Relaxed crystal structures

Y4TaN5 (I4), relaxed in r2SCAN+rVV10:
{"group": "I4", "cell": {"a": 7.488, "c": 4.839}, "sites": [["Y", "8c", 0.1008, 0.3011, 0], ["Ta", "2a", 0, 0, 0.4632], ["N", "2a", 0, 0, 0.0473], ["N", "8c", 0.0928, 0.2773, 0.497]]}

KTa3Si6N12 (P-62m), relaxed in r2SCAN+rVV10:
{"group": "P-62m", "cell": {"a": 5.097, "c": 11.926}, "sites": [["K", "1b", 0, 0, 0.5], ["Ta", "1a", 0, 0, 0], ["Ta", "2c", "1/3", "2/3", 0], ["N", "6i", 0.3336, 0, 0.1062], ["Si", "6i", 0.3346, 0, 0.248], ["N", "6i", 0.6679, 0, 0.2957]]}

CsTa4Si8N16 (P-6m2), relaxed in r2SCAN+rVV10:
{"group": "P-6m2", "cell": {"a": 5.886, "c": 12.722}, "sites": [["Cs", "1b", 0, 0, 0.5], ["Ta", "1a", 0, 0, 0], ["Ta", "3j", 0.5003, 0.4997, 0], ["N", "6n", 0.167, 0.833, 0.0993], ["N", "2i", "2/3", "1/3", 0.0999], ["Si", "6n", 0.1672, 0.8328, 0.2328], ["Si", "2i", "2/3", "1/3", 0.2343], ["N", "6n", 0.8338, 0.1662, 0.2763], ["N", "2h", "1/3", "2/3", 0.276]]}

CsTa8Si8N20 (P-6m2), relaxed in r2SCAN+rVV10:
{"group": "P-6m2", "cell": {"a": 5.877, "c": 15.584}, "sites": [["Cs", "1b", 0, 0, 0.5], ["Ta", "2g", 0, 0, 0.0916], ["Ta", "6n", 0.5002, 0.4998, 0.0917], ["N", "3j", 0.1667, 0.8333, 0], ["N", "1e", "2/3", "1/3", 0], ["N", "6n", 0.1667, 0.8333, 0.1727], ["N", "2i", "2/3", "1/3", 0.1735], ["Si", "6n", 0.1671, 0.8329, 0.2818], ["Si", "2i", "2/3", "1/3", 0.283], ["N", "6n", 0.8339, 0.1661, 0.3174], ["N", "2h", "1/3", "2/3", 0.3169]]}

KTa14Si14N35 (P-6), relaxed in r2SCAN+rVV10:
{"group": "P-6", "cell": {"a": 7.776, "c": 14.797}, "sites": [["K", "1b", 0, 0, 0.5], ["Ta", "2g", 0, 0, 0.0961], ["Ta", "6l", 0.286, 0.8572, 0.0966], ["Ta", "6l", 0.714, 0.1431, 0.0967], ["N", "1c", "1/3", "2/3", 0], ["N", "3j", 0.1907, 0.2383, 0], ["N", "3j", 0.4762, 0.0954, 0], ["N", "2h", "1/3", "2/3", 0.1819], ["N", "6l", 0.1902, 0.2378, 0.1811], ["N", "6l", 0.4754, 0.095, 0.1821], ["Si", "2h", "1/3", "2/3", 0.2983], ["Si", "6l", 0.1915, 0.2393, 0.2965], ["Si", "6l", 0.4766, 0.0955, 0.2985], ["N", "2i", "2/3", "1/3", 0.3327], ["N", "6l", 0.8107, 0.7634, 0.3332], ["N", "6l", 0.5243, 0.9049, 0.3323]]}
